Relaxed point defects in Sr9Sn3O2 (P-3m1)

Each is one defect in a periodic cell, named by the atoms that it adds and removes. Nearby atoms may have rearranged, and its site needn't be the most stable one. Unless it was free, the lattice is the bulk crystal's, which may come from another functional.

One interstitial Li atom (LiO8Sn12Sr36, charge +1), loosely relaxed in r2SCAN:
57
Lattice="-7.3854 0 9.0531 -7.3854 0 -9.0531 0 -12.7919 0" pbc="T T T"
O -7.46 -8.457 -7.583
Li -5.887 -11.884 -6.993
Sr -9.26 -7.213 -6.265
Sr -9.168 -1 -6.213
Sr -5.61 -7.524 -6.09
Sn -7.4 -4.27 -6.063
Sr -7.827 -10.26 -5.819
Sr -5.38 -1.594 -5.812
Sr -5.472 -11.634 -3.12
Sr -11.034 -8.599 -3.056
Sn -7.374 -8.499 -2.979
Sr -9.16 -5.365 -2.963
Sr -5.563 -5.263 -3.008
Sn -3.642 -2.155 -2.971
Sn -11.049 -2.118 -2.988
Sr -9.299 -11.793 -2.861
Sr -3.677 -8.517 -2.92
Sr -7.452 -2.172 -2.89
O -11.064 -10.661 -1.5
O -3.69 -10.664 -1.536
O -7.377 -4.255 -1.492
Sr -12.922 -9.506 -0.067
Sr -3.746 -0.014 -0.086
Sr -9.244 -9.564 -0.034
Sr -5.551 -9.622 -0.049
Sr -1.84 -9.6 -0.008
Sn -11.07 -6.423 -0.03
Sr -7.367 -6.391 0.004
Sn -3.697 -6.367 -0.047
Sr -12.925 -3.184 0
Sr -9.219 -3.212 -0.017
Sr -5.544 -3.216 0.026
Sr -1.851 -3.223 -0.013
Sr -11.033 -0.034 0.02
Sn -7.383 -0.007 -0.027
O -7.371 -8.536 1.448
O -11.045 -2.22 1.492
O -3.662 -2.098 1.46
Sr -10.908 -4.406 2.826
Sr -7.361 -10.642 2.903
Sr -5.585 -7.457 2.937
Sr -5.431 -1.022 2.937
Sn -11.056 -10.641 2.972
Sn -3.766 -10.629 2.966
Sr -9.145 -7.596 2.995
Sn -7.357 -4.261 2.99
Sr -9.25 -1.14 2.958
Sr -3.716 -4.082 3.059
Sr -9.248 -11.658 6.041
Sn -7.375 -8.534 6.031
Sr -5.49 -11.687 6.084
Sr -9.162 -5.275 6.053
Sr -5.546 -5.311 6.083
Sr -7.346 -2.177 6.074
O -7.359 -4.259 7.56
Sn -7.367 -12.771 9.004
Sr -7.358 -6.387 8.999

One interstitial Li atom (LiO8Sn12Sr36, charge -1), relaxed in r2SCAN:
57
Lattice="-7.3854 0 9.0531 -7.3854 0 -9.0531 0 -12.7919 0" pbc="T T T"
O -7.379 -8.497 -7.612
Sr -7.399 -10.568 -6.181
Sr -9.393 -1.258 -6.235
Sr -9.181 -7.467 -6.089
Sr -5.586 -7.498 -6.09
Sn -7.386 -4.302 -6.079
Sr -5.441 -1.137 -6.129
Li -7.433 -0.005 -4.507
Sr -11.07 -8.554 -2.964
Sn -7.385 -8.498 -2.982
Sr -9.18 -5.29 -2.977
Sr -5.581 -5.328 -2.976
Sn -11.08 -2.153 -3.012
Sn -3.658 -2.162 -3
Sr -9.33 -11.635 -2.912
Sr -5.364 -11.541 -2.866
Sr -3.626 -8.522 -2.933
Sr -7.357 -2.235 -2.876
O -11.101 -10.639 -1.439
O -3.609 -10.618 -1.406
O -7.389 -4.303 -1.448
Sr -1.879 -3.246 -0.074
Sn -7.394 -12.785 0.025
Sr -12.918 -9.586 -0.028
Sr -9.238 -9.577 0.009
Sr -1.834 -9.56 0.004
Sr -14.751 -6.397 -0.01
Sn -11.076 -6.395 -0.005
Sr -7.409 -6.4 0.005
Sn -3.692 -6.401 -0.006
Sr -12.926 -3.206 -0.007
Sr -9.246 -3.207 0.011
Sr -5.558 -3.24 -0.004
Sr -11.08 -0.003 -0.002
Sr -3.702 -0.005 -0.011
Sr -5.517 -9.555 0.051
O -11.057 -2.154 1.439
O -3.78 -2.182 1.395
O -7.393 -8.527 1.474
Sr -3.759 -4.272 2.932
Sr -5.55 -1.105 2.925
Sn -11.062 -10.639 2.999
Sr -7.414 -10.627 2.963
Sn -3.721 -10.633 2.993
Sr -9.208 -7.505 2.951
Sr -5.625 -7.498 3
Sn -7.401 -4.265 3
Sr -11.09 -4.237 2.966
Sr -9.289 -1.1 2.987
Sn -7.367 -8.529 6.043
Sr -9.141 -5.295 6.039
Sr -9.214 -11.688 6.121
Sr -5.477 -11.689 6.056
Sr -5.557 -5.282 6.096
Sr -7.355 -2.168 6.086
O -7.376 -4.269 7.572
Sn -7.378 -0.004 9.017

One interstitial Li atom (LiO8Sn12Sr36, atomic moments summing to 0.3 μB), relaxed in r2SCAN:
57
Lattice="-7.3854 0 9.0531 -7.3854 0 -9.0531 0 -12.7919 0" pbc="T T T"
O -7.389 -8.471 -7.626
Sr -7.391 -10.531 -6.243
Sr -9.375 -1.196 -6.223
Sr -5.428 -1.141 -6.189
Sr -9.198 -7.472 -6.101
Sr -5.586 -7.475 -6.093
Sn -7.397 -4.265 -6.058
Li -7.452 -0.01 -4.512
Sr -3.661 -8.55 -2.962
Sr -11.079 -8.549 -2.972
Sn -7.37 -8.527 -3.002
Sr -9.177 -5.318 -2.972
Sn -3.674 -2.157 -3.012
Sn -11.03 -2.139 -3.019
Sr -5.393 -11.606 -2.882
Sr -5.567 -5.339 -2.946
Sr -9.344 -11.621 -2.844
Sr -7.351 -2.27 -2.814
O -11.11 -10.63 -1.439
O -3.646 -10.635 -1.436
O -7.381 -4.324 -1.434
Sr -1.871 -3.225 -0.07
Sr -11.082 -12.789 -0.002
Sr -12.921 -9.571 -0.034
Sr -9.249 -9.586 0.046
Sr -5.531 -9.584 0.049
Sr -1.855 -9.57 -0.02
Sn -11.078 -6.395 -0.005
Sr -7.391 -6.417 0.004
Sn -3.691 -6.399 -0.004
Sr -12.914 -3.203 -0.035
Sr -9.246 -3.222 0.021
Sr -5.536 -3.242 0.025
Sr -3.7 -0.004 -0.015
Sn -7.392 -12.785 0.072
O -11.05 -2.151 1.437
O -3.748 -2.162 1.42
O -7.393 -8.534 1.484
Sr -5.524 -1.088 2.949
Sn -11.107 -10.644 3.006
Sr -7.396 -10.633 2.963
Sn -3.703 -10.643 3.003
Sr -9.19 -7.506 2.975
Sr -5.605 -7.515 2.993
Sn -7.395 -4.281 3.007
Sr -11.082 -4.231 2.963
Sr -3.719 -4.247 2.953
Sr -9.268 -1.093 2.973
Sn -7.372 -8.513 6.04
Sr -9.153 -5.289 6.047
Sr -9.241 -11.702 6.107
Sr -5.494 -11.704 6.07
Sr -5.575 -5.282 6.08
Sr -7.368 -2.153 6.073
O -7.376 -4.252 7.559
Sr -7.379 -6.378 9.034
Sn -7.377 -0.012 8.964

One interstitial Mg atom (MgO8Sn12Sr36, charge +2), loosely relaxed in r2SCAN:
57
Lattice="-7.3854 0 9.0531 -7.3854 0 -9.0531 0 -12.7919 0" pbc="T T T"
O -7.33 -8.566 -7.587
Sr -5.895 -1.521 -6.765
Sr -7.216 -10.655 -6.079
Sr -9.19 -7.575 -6.096
Sr -5.609 -7.44 -6.114
Sn -7.42 -4.341 -6.108
Sr -9.418 -1.063 -6.094
Mg -4.584 -0.042 -4.548
Sn -11.012 -2.12 -3.097
Sr -7.227 -2.147 -3.055
Sr -9.417 -11.735 -3.047
Sr -11.023 -8.535 -2.953
Sn -7.417 -8.441 -3.026
Sr -5.607 -5.362 -3.018
Sr -9.188 -5.232 -3.037
Sn -3.606 -2.182 -3.025
Sr -3.644 -8.545 -2.95
Sr -5.9 -11.244 -2.415
O -11.055 -10.677 -1.514
O -7.322 -4.237 -1.546
O -3.715 -10.569 -1.397
Sr -12.661 -3.428 -0.335
Sr -9.118 -9.606 -0.074
Sr -9.107 -3.152 -0.09
Sr -3.703 -12.786 -0.045
Sr -1.737 -9.643 0.006
Sr -12.856 -9.547 -0.048
Sn -11.031 -6.449 -0.034
Sr -7.384 -6.385 -0.034
Sn -3.64 -6.354 -0.037
Sr -5.466 -3.255 -0.036
Sr -1.72 -3.191 -0.014
Sr -11.063 -0.012 -0.044
Sn -7.426 -0.027 0.025
Sr -5.297 -9.378 0.237
O -11.097 -2.225 1.309
O -3.671 -2.121 1.43
O -7.346 -8.516 1.488
Sr -7.357 -10.651 2.919
Sr -9.181 -7.484 2.924
Sn -7.398 -4.263 2.949
Sr -3.638 -4.264 2.875
Sr -11.048 -4.245 2.876
Sr -9.249 -1.175 2.858
Sr -5.526 -1.15 2.917
Sn -11.028 -10.655 2.961
Sn -3.647 -10.676 3.018
Sr -5.641 -7.44 3.034
Sr -5.643 -5.353 5.921
Sr -5.538 -11.648 6.049
Sn -7.382 -8.538 6.021
Sr -7.346 -2.147 6.05
Sr -9.25 -11.608 6.095
Sr -9.181 -5.303 6.051
O -7.33 -4.284 7.482
Sn -7.44 -12.767 8.921
Sr -7.381 -6.414 9.007

One interstitial Mg atom (MgO8Sn12Sr36, atomic moments summing to 0.6 μB), loosely relaxed in r2SCAN:
57
Lattice="-7.3854 0 9.0531 -7.3854 0 -9.0531 0 -12.7919 0" pbc="T T T"
O -7.358 -8.557 -7.546
Sr -5.963 -1.552 -6.736
Sr -9.21 -7.585 -6.06
Sr -5.616 -7.447 -6.08
Sn -7.479 -4.379 -6.063
Sr -7.151 -10.716 -6.012
Sr -9.489 -1.024 -6.018
Mg -4.555 -12.755 -4.602
Sn -11.101 -2.113 -3.086
Sr -7.139 -2.078 -3.08
Sr -9.463 -11.761 -3.003
Sr -3.689 -8.589 -2.986
Sn -7.445 -8.405 -2.998
Sr -5.611 -5.339 -2.98
Sr -9.208 -5.201 -3.015
Sr -11.065 -8.533 -2.936
Sn -3.581 -2.205 -2.928
Sr -5.913 -11.278 -2.361
O -11.096 -10.649 -1.489
O -7.342 -4.186 -1.542
O -3.74 -10.539 -1.312
Sr -12.691 -3.39 -0.327
Sn -0.093 -12.725 -0.106
Sr -9.145 -3.106 -0.09
Sr -3.72 -12.782 -0.016
Sr -9.147 -9.583 -0.043
Sr -1.766 -9.619 0.044
Sr -12.87 -9.519 0.009
Sn -11.061 -6.399 -0.046
Sn -3.678 -6.357 0.016
Sr -0.041 -6.39 0.005
Sr -7.427 -6.339 -0.011
Sr -5.486 -3.194 -0.042
Sr -1.776 -3.159 0.004
Sr -11.134 -12.729 0.067
Sn -7.479 -0.024 0.079
Sr -5.342 -9.365 0.258
O -11.132 -2.243 1.272
O -7.37 -8.466 1.503
O -3.715 -2.104 1.476
Sn -10.98 -10.477 2.897
Sr -9.233 -7.455 2.926
Sr -11.082 -4.176 2.936
Sr -3.688 -4.246 2.901
Sr -9.343 -1.15 2.905
Sr -5.597 -1.127 2.935
Sr -7.471 -10.603 2.95
Sn -7.422 -4.253 2.971
Sn -3.727 -10.649 3.058
Sr -5.674 -7.441 3.068
Sr -5.677 -5.334 5.957
Sr -9.354 -11.628 6.129
Sr -5.582 -11.636 6.095
Sn -7.397 -8.513 6.061
Sr -9.234 -5.287 6.099
Sr -7.461 -2.147 6.081
O -7.367 -4.281 7.521

One interstitial Mg atom (MgO8Sn12Sr36, charge +1, atomic moments summing to 0.3 μB), relaxed in r2SCAN:
57
Lattice="-7.3854 0 9.0531 -7.3854 0 -9.0531 0 -12.7919 0" pbc="T T T"
O -7.323 -8.57 -7.578
Sr -5.866 -1.543 -6.711
Sr -7.169 -10.672 -6.066
Sr -9.189 -7.582 -6.098
Sr -5.606 -7.432 -6.116
Sn -7.432 -4.355 -6.117
Sr -9.413 -1.056 -6.115
Mg -4.559 -12.738 -4.503
Sr -9.437 -11.761 -3.054
Sr -9.176 -5.218 -3.051
Sn -3.593 -2.263 -3.056
Sn -11.021 -2.121 -3.109
Sr -3.661 -8.588 -2.983
Sr -11.022 -8.536 -2.965
Sn -7.426 -8.411 -3.036
Sr -5.587 -5.35 -3.023
Sr -7.168 -2.111 -3.041
Sr -5.915 -11.213 -2.329
O -7.319 -4.232 -1.554
O -11.062 -10.676 -1.53
O -3.709 -10.54 -1.332
Sr -12.674 -3.412 -0.331
Sr -9.114 -9.616 -0.09
Sn -11.029 -6.438 -0.056
Sr -5.468 -3.246 -0.051
Sr -9.113 -3.145 -0.103
Sr -3.705 -0.022 -0.092
Sr -11.067 -12.781 -0.009
Sr -1.715 -9.651 0.018
Sr -12.833 -9.542 -0.027
Sr -7.396 -6.391 -0.046
Sn -3.634 -6.351 -0.034
Sr -1.735 -3.176 -0.035
Sn -7.442 -0.052 0.046
Sr -5.27 -9.351 0.273
O -11.093 -2.25 1.288
O -3.683 -2.121 1.427
O -7.342 -8.513 1.485
Sr -7.382 -10.654 2.917
Sn -11.001 -10.601 2.867
Sr -9.206 -7.52 2.904
Sn -7.374 -4.279 2.945
Sr -3.633 -4.26 2.867
Sr -11.028 -4.247 2.89
Sr -9.281 -1.185 2.87
Sr -5.545 -1.145 2.908
Sn -3.66 -10.685 3.032
Sr -5.66 -7.431 3.046
Sr -5.64 -5.338 5.928
Sn -7.365 -8.527 6.027
Sr -9.178 -5.329 6.041
Sr -7.38 -2.166 6.035
Sr -5.557 -11.655 6.058
Sr -9.315 -11.623 6.099
O -7.34 -4.292 7.481
Sn -7.427 -12.78 8.943
Sr -7.379 -6.415 9.01

One interstitial Cu atom (CuO8Sn12Sr36, charge +1), relaxed in r2SCAN:
57
Lattice="-7.3854 0 9.0531 -7.3854 0 -9.0531 0 -12.7919 0" pbc="T T T"
O -7.349 -8.51 -7.59
Sr -9.296 -7.55 -6.227
Sr -9.095 -1.183 -6.215
Sr -7.408 -10.569 -6.072
Sn -7.363 -4.234 -6.082
Sr -5.69 -7.386 -6.005
Sr -5.324 -0.971 -5.998
Sr -9.397 -11.758 -3.108
Sr -9.052 -5.349 -3.086
Sr -11.006 -8.549 -2.99
Sn -7.391 -8.52 -3.046
Sn -11.034 -2.126 -3.01
Sr -7.401 -2.145 -2.977
Sn -3.667 -2.144 -3.017
Sr -3.926 -8.508 -2.896
Sr -5.465 -5.135 -2.943
Sr -5.623 -11.635 -2.826
O -11.044 -10.65 -1.49
O -7.349 -4.239 -1.511
O -3.698 -10.662 -1.446
Sr -9.066 -9.633 -0.16
Sr -1.709 -9.623 -0.145
Sn -11.083 -6.369 -0.081
Sr -7.272 -6.391 -0.098
Sr -9.293 -3.281 -0.091
Sr -1.925 -3.241 -0.116
Sr -10.997 -0.001 -0.051
Sn -14.716 -12.744 0.012
Sn -3.652 -6.377 -0.043
Sr -14.72 -6.337 0.01
Sn -7.372 -0.004 -0.029
Sr -3.698 -12.755 0.065
Sr -12.763 -9.512 0.094
Sr -5.377 -9.512 0.097
Sr -12.986 -3.099 0.054
Sr -5.618 -3.092 0.064
O -7.335 -8.502 1.39
O -11.041 -2.098 1.468
O -3.666 -2.125 1.47
Sr -9.298 -7.356 2.617
Sr -7.256 -10.732 2.763
Sr -3.658 -4.242 2.908
Sr -9.101 -1.18 2.851
Sn -3.68 -10.648 2.988
Sn -7.373 -4.263 2.976
Sr -11.095 -4.153 2.956
Sn -10.939 -10.561 3.073
Sr -5.73 -7.435 3.056
Sr -5.314 -1.096 3.117
Cu -9.003 -9.406 4.672
Sr -9.054 -5.418 5.966
Sr -9.427 -11.936 6.088
Sr -5.444 -5.186 6.14
Sr -7.347 -2.199 6.056
Sr -5.606 -11.61 6.167
Sn -7.199 -8.449 6.154
O -7.366 -4.24 7.546

One interstitial Cu atom (CuO8Sn12Sr36, charge -1), relaxed in r2SCAN:
57
Lattice="-7.3854 0 9.0531 -7.3854 0 -9.0531 0 -12.7919 0" pbc="T T T"
O -7.38 -8.597 -7.568
Sr -5.825 -1.531 -6.301
Sr -5.396 -7.605 -6.181
Sr -7.461 -10.736 -6.135
Sn -7.46 -4.402 -6.067
Sr -9.514 -1.028 -5.963
Sr -9.015 -7.509 -5.927
Sr -5.213 -11.739 -3.295
Sr -5.732 -5.328 -3.145
Sn -7.346 -8.553 -3.016
Sn -11.079 -2.184 -3.033
Sn -3.729 -2.165 -3.044
Sr -11.087 -8.539 -2.859
Sr -3.632 -8.463 -2.852
Sr -9.31 -5.217 -2.889
Sr -7.368 -2.115 -2.893
Sr -9.077 -11.582 -2.796
O -11.062 -10.703 -1.458
O -3.67 -10.682 -1.478
O -7.379 -4.279 -1.493
Sr -5.678 -9.761 -0.159
Sr -12.768 -3.431 -0.171
Sr -13.054 -9.792 -0.063
Sr -7.367 -6.479 -0.084
Sr -5.407 -3.347 -0.096
Sr -11.192 -0.19 -0.116
Sr -3.697 -0.068 -0.079
Sn -0.096 -0.101 -0.085
Sr -14.748 -6.477 0.002
Sn -11.026 -6.435 0.008
Sn -3.659 -6.412 0.006
Sn -7.425 -0.022 0.016
Sr -1.984 -9.568 0.132
Sr -1.683 -3.143 0.105
Sr -9.382 -9.595 0.226
Sr -9.069 -3.182 0.152
O -7.294 -8.531 1.441
O -11.099 -2.305 1.411
O -3.712 -2.166 1.457
Cu -12.093 -11.634 2.361
Sr -5.358 -7.591 2.788
Sr -5.707 -1.21 2.795
Sr -3.659 -4.255 2.949
Sn -3.692 -10.684 2.98
Sr -7.262 -10.562 3.019
Sr -10.98 -4.261 2.961
Sn -7.337 -4.252 2.986
Sr -9.632 -0.83 3.028
Sr -8.888 -7.296 3.087
Sn -10.545 -10.077 3.397
Sr -5.29 -11.795 5.94
Sr -5.74 -5.408 5.922
Sn -7.278 -8.526 6.111
Sr -7.429 -2.152 6.055
Sr -9.041 -11.541 6.244
Sr -9.321 -5.196 6.235
O -7.381 -4.301 7.555

One interstitial Cu atom (CuO8Sn12Sr36, charge -3), loosely relaxed in r2SCAN:
57
Lattice="-7.3854 0 9.0531 -7.3854 0 -9.0531 0 -12.7919 0" pbc="T T T"
Sr -7.385 -6.399 -9.021
Cu -8.24 -12.436 -7.844
O -7.396 -8.485 -7.517
Sr -5.88 -1.009 -6.392
Sr -5.456 -7.562 -6.191
Sr -9.096 -7.366 -5.981
Sn -7.362 -4.284 -6.007
Sr -7.515 -10.47 -5.836
Sr -9.652 -1.006 -5.71
Sr -5.255 -11.848 -3.034
Sr -5.706 -5.445 -3.028
Sr -7.314 -2.219 -2.982
Sr -11.066 -8.593 -2.922
Sr -3.618 -8.619 -2.915
Sn -7.365 -8.511 -2.904
Sn -10.986 -2.266 -2.926
Sn -3.627 -2.152 -2.94
Sr -9.276 -5.249 -2.837
Sr -9.024 -11.589 -2.722
O -10.986 -10.655 -1.456
O -7.346 -4.28 -1.454
O -3.643 -10.68 -1.434
Sr -5.623 -9.651 -0.062
Sr -12.758 -3.301 -0.129
Sr -5.348 -3.295 -0.12
Sr -10.987 -0.059 -0.07
Sr -13.086 -9.813 -0.039
Sn -11.056 -6.404 0.043
Sn -3.686 -6.414 0.047
Sn -7.355 -0.007 0.016
Sr -3.642 -12.75 0.144
Sr -7.365 -6.399 0.051
Sr -9.077 -3.149 0.139
Sr -1.925 -9.595 0.21
Sr -9.368 -9.496 0.158
Sr -1.606 -2.916 0.172
O -7.399 -8.523 1.515
O -3.769 -2.161 1.528
O -11.086 -2.129 1.484
Sr -5.769 -1.223 2.759
Sr -5.489 -7.575 2.924
Sn -11.113 -10.642 3.017
Sr -7.375 -10.607 2.984
Sn -3.811 -10.52 3.049
Sn -7.392 -4.301 2.992
Sr -3.686 -4.224 2.974
Sr -11.15 -4.132 3.038
Sr -9.074 -7.381 3.113
Sr -9.566 -0.96 3.115
Sr -5.205 -11.775 5.842
Sr -7.291 -2.299 5.932
Sr -5.685 -5.426 6.029
Sn -7.394 -8.517 6.097
Sr -9.036 -11.668 6.227
Sr -9.327 -5.206 6.3
O -7.342 -4.309 7.588
Sn -6.864 -0.204 8.327

One interstitial Cu atom (CuO8Sn12Sr36, charge -2, atomic moments summing to 0.3 μB), relaxed in r2SCAN:
57
Lattice="-7.3854 0 9.0531 -7.3854 0 -9.0531 0 -12.7919 0" pbc="T T T"
O -7.369 -8.597 -7.572
Sr -5.82 -1.496 -6.307
Sr -5.381 -7.625 -6.175
Sr -7.384 -10.764 -6.146
Sn -7.461 -4.403 -6.056
Sr -9.521 -1.026 -5.953
Sr -9.001 -7.531 -5.925
Sr -5.19 -11.762 -3.346
Sr -5.728 -5.334 -3.142
Sn -7.349 -8.541 -3.017
Sn -11.09 -2.187 -3.038
Sn -3.725 -2.193 -3.02
Sr -11.086 -8.546 -2.861
Sr -9.304 -5.212 -2.893
Sr -7.363 -2.112 -2.894
Sr -9.069 -11.565 -2.793
Sr -3.629 -8.466 -2.84
O -11.068 -10.699 -1.479
O -3.665 -10.675 -1.468
O -7.376 -4.279 -1.491
Sr -5.695 -9.777 -0.177
Sr -12.769 -3.42 -0.175
Sr -13.063 -9.803 -0.074
Sr -7.375 -6.486 -0.085
Sr -5.398 -3.355 -0.097
Sr -11.222 -0.174 -0.124
Sr -3.695 -0.07 -0.101
Sn -0.116 -0.109 -0.101
Sr -14.75 -6.481 0.006
Sn -11.024 -6.43 0.005
Sn -3.658 -6.415 0.014
Sn -7.426 -0.024 0.022
Sr -1.982 -9.578 0.146
Sr -9.076 -3.171 0.146
Sr -1.688 -3.146 0.114
Sr -9.414 -9.615 0.265
O -7.295 -8.534 1.44
O -11.104 -2.295 1.406
O -3.717 -2.163 1.455
Cu -12.055 -11.618 2.36
Sr -5.361 -7.592 2.78
Sr -5.725 -1.216 2.792
Sr -3.659 -4.255 2.943
Sn -3.694 -10.681 2.985
Sr -7.269 -10.564 3.011
Sn -7.33 -4.258 2.977
Sr -10.977 -4.242 2.964
Sr -9.682 -0.794 3.045
Sr -8.887 -7.299 3.096
Sn -10.512 -10.063 3.44
Sr -5.295 -11.794 5.933
Sr -5.748 -5.387 5.911
Sn -7.264 -8.507 6.118
Sr -7.452 -2.163 6.051
Sr -9.04 -11.528 6.245
Sr -9.326 -5.208 6.245
O -7.385 -4.304 7.562

One interstitial Cu atom (CuO8Sn12Sr36, atomic moments summing to 0.3 μB), relaxed in r2SCAN:
57
Lattice="-7.3854 0 9.0531 -7.3854 0 -9.0531 0 -12.7919 0" pbc="T T T"
O -7.39 -8.481 -7.611
Sr -7.412 -10.551 -6.188
Sr -9.372 -1.188 -6.192
Sr -5.445 -1.128 -6.15
Sr -9.212 -7.478 -6.11
Sr -5.596 -7.486 -6.082
Sn -7.394 -4.273 -6.063
Cu -7.386 -0.001 -4.532
Sr -11.071 -8.556 -2.966
Sn -7.373 -8.524 -2.999
Sr -9.176 -5.312 -2.98
Sn -3.664 -2.159 -3.004
Sn -11.054 -2.146 -3.01
Sr -9.327 -11.666 -2.91
Sr -5.402 -11.607 -2.869
Sr -3.652 -8.541 -2.942
Sr -5.561 -5.315 -2.944
Sr -7.359 -2.241 -2.873
O -11.098 -10.639 -1.458
O -7.386 -4.31 -1.45
O -3.634 -10.633 -1.431
Sr -1.877 -3.225 -0.056
Sr -11.079 -12.787 -0.007
Sr -12.914 -9.569 -0.022
Sr -9.231 -9.606 0.01
Sr -1.832 -9.571 -0.02
Sn -11.079 -6.399 -0.004
Sr -7.39 -6.402 0.015
Sn -3.692 -6.397 -0.005
Sr -12.92 -3.2 -0.012
Sr -9.245 -3.229 0.02
Sr -5.553 -3.231 0.01
Sr -3.691 0.001 -0.003
Sn -7.391 -12.788 0.058
Sr -5.512 -9.573 0.052
O -3.756 -2.16 1.423
O -11.058 -2.145 1.446
O -7.394 -8.538 1.482
Sr -9.211 -7.509 2.948
Sr -3.733 -4.253 2.933
Sr -11.083 -4.229 2.948
Sr -5.535 -1.095 2.945
Sn -11.105 -10.648 3.003
Sr -7.4 -10.633 2.955
Sn -3.722 -10.636 2.996
Sr -5.624 -7.498 3
Sn -7.398 -4.27 3.003
Sr -9.272 -1.106 2.976
Sn -7.371 -8.526 6.041
Sr -9.144 -5.295 6.047
Sr -9.239 -11.698 6.103
Sr -5.495 -11.695 6.074
Sr -5.562 -5.287 6.099
Sr -7.372 -2.16 6.077
O -7.376 -4.25 7.563
Sr -7.376 -6.386 9.03
Sn -7.377 -0.007 8.987

One interstitial Al atom (AlO8Sn12Sr36, charge +3), relaxed in r2SCAN:
57
Lattice="-7.3854 0 9.0531 -7.3854 0 -9.0531 0 -12.7919 0" pbc="T T T"
O -7.357 -8.56 -7.541
Sr -5.921 -1.576 -6.736
Sr -7.216 -10.68 -6.057
Sr -9.228 -7.575 -6.081
Sr -5.668 -7.43 -6.066
Sn -7.487 -4.36 -6.059
Sr -9.483 -1.054 -6.076
Al -4.674 0 -4.563
Sn -11.034 -2.092 -3.085
Sn -3.678 -2.073 -3.057
Sr -9.463 -11.715 -2.973
Sn -7.47 -8.402 -2.997
Sr -5.645 -5.33 -2.987
Sr -9.215 -5.203 -3.012
Sr -7.204 -2.1 -3.04
Sr -11.047 -8.518 -2.928
Sr -3.642 -8.502 -2.86
Sr -5.887 -11.193 -2.38
O -11.09 -10.647 -1.473
O -7.346 -4.19 -1.545
O -3.733 -10.524 -1.333
Sr -12.671 -3.416 -0.333
Sn -0.09 -12.748 -0.091
Sr -9.132 -3.094 -0.089
Sr -11.145 -12.778 0
Sr -3.748 -12.754 0
Sr -1.747 -9.653 0.044
Sr -9.127 -9.593 -0.037
Sr -12.878 -9.5 -0.007
Sn -11.058 -6.457 -0.005
Sr -7.439 -6.358 -0.018
Sr -0.052 -6.385 0.002
Sn -3.678 -6.293 -0.026
Sr -5.495 -3.231 -0.023
Sr -1.745 -3.149 0.012
Sn -7.469 -0.002 0.052
Sr -5.306 -9.33 0.281
O -11.126 -2.235 1.295
O -7.375 -8.494 1.53
O -3.715 -2.104 1.452
Sr -11.051 -4.253 2.822
Sr -7.368 -10.634 2.946
Sr -3.675 -4.248 2.9
Sr -9.335 -1.151 2.905
Sr -5.595 -1.152 2.936
Sn -11.069 -10.673 3.05
Sr -9.208 -7.501 2.96
Sn -7.432 -4.25 2.981
Sn -3.668 -10.663 3.06
Sr -5.682 -7.409 3.067
Sn -7.411 -8.5 6.047
Sr -5.68 -5.352 5.961
Sr -9.341 -11.633 6.112
Sr -5.578 -11.606 6.099
Sr -9.2 -5.245 6.066
Sr -7.357 -2.123 6.083
O -7.372 -4.26 7.498

One interstitial Al atom (AlO8Sn12Sr36, charge +1), relaxed in r2SCAN:
57
Lattice="-7.3854 0 9.0531 -7.3854 0 -9.0531 0 -12.7919 0" pbc="T T T"
Sn -7.238 -0.086 -8.852
O -7.423 -8.479 -7.615
Sr -5.497 -7.457 -6.251
Sr -7.36 -10.608 -6.129
Sn -7.393 -4.251 -6.06
Sr -5.606 -1.261 -6.127
Sr -9.371 -1.018 -5.99
Sr -9.031 -7.416 -5.941
Sr -5.067 -11.644 -3.224
Sn -7.347 -8.485 -3.066
Sr -5.707 -5.316 -3.101
Sr -10.985 -8.564 -3.026
Sn -11.104 -2.105 -3.023
Sn -3.653 -2.139 -2.965
Sr -9.084 -11.594 -2.877
Sr -3.661 -8.472 -2.913
Sr -9.298 -5.12 -2.898
Sr -7.319 -2.066 -2.886
Sr -1.768 -12.033 -2.143
O -11.092 -10.641 -1.576
O -7.381 -4.204 -1.486
O -3.743 -10.703 -1.223
Sr -5.714 -9.52 -0.293
Sr -13.103 -9.595 -0.206
Sn -11.098 -6.364 -0.072
Sr -7.433 -6.358 -0.074
Sr -5.438 -3.299 -0.07
Sr -11.156 -0.01 -0.058
Sr -9.367 -9.536 0.034
Sn -3.7 -6.36 -0.031
Sr -0.105 -6.348 0.017
Sr -12.833 -3.28 -0.032
Sn -7.431 -12.783 0.055
Sr -1.788 -3.051 0.063
Sr -9.123 -3.046 0.122
Sr -4.025 -12.714 0.215
Sr -2.066 -9.468 0.196
O -7.348 -8.48 1.37
O -11.059 -2.12 1.518
O -3.745 -2.138 1.535
Sn -11.323 -10.514 2.577
Sr -6.962 -10.607 2.666
Sr -5.468 -7.456 2.803
Sr -9.071 -7.423 2.939
Sn -7.383 -4.276 3.018
Sr -10.965 -4.181 2.981
Sr -3.592 -4.243 2.953
Sr -5.62 -1.371 2.98
Sn -3.627 -10.62 3.054
Sr -9.451 -0.81 3.115
Al -9.439 -10.541 4.47
Sr -5.373 -11.673 5.918
Sn -7.481 -8.625 5.87
Sr -5.672 -5.405 6.016
Sr -9.289 -5.222 6.147
Sr -7.307 -2.266 6.114
O -7.392 -4.268 7.567
